Relaxed crystal structures

TiO (P-62m), relaxed in PBEsol:
{"group": "P-62m", "cell": {"a": 4.957, "c": 2.838}, "sites": [["Ti", "1a", 0, 0, 0], ["Ti", "2d", "1/3", "2/3", 0.5], ["O", "3f", 0.3948, 0, 0]]}

ScTi2Ga4 (I4/mmm), no spin, relaxed in r2SCAN:
{"group": "I4/mmm", "cell": {"a": 6.572, "c": 5.422}, "sites": [["Sc", "2a", 0, 0, 0], ["Ti", "4d", 0, 0.5, 0.25], ["Ga", "8h", 0.3007, 0.3007, 0]]}
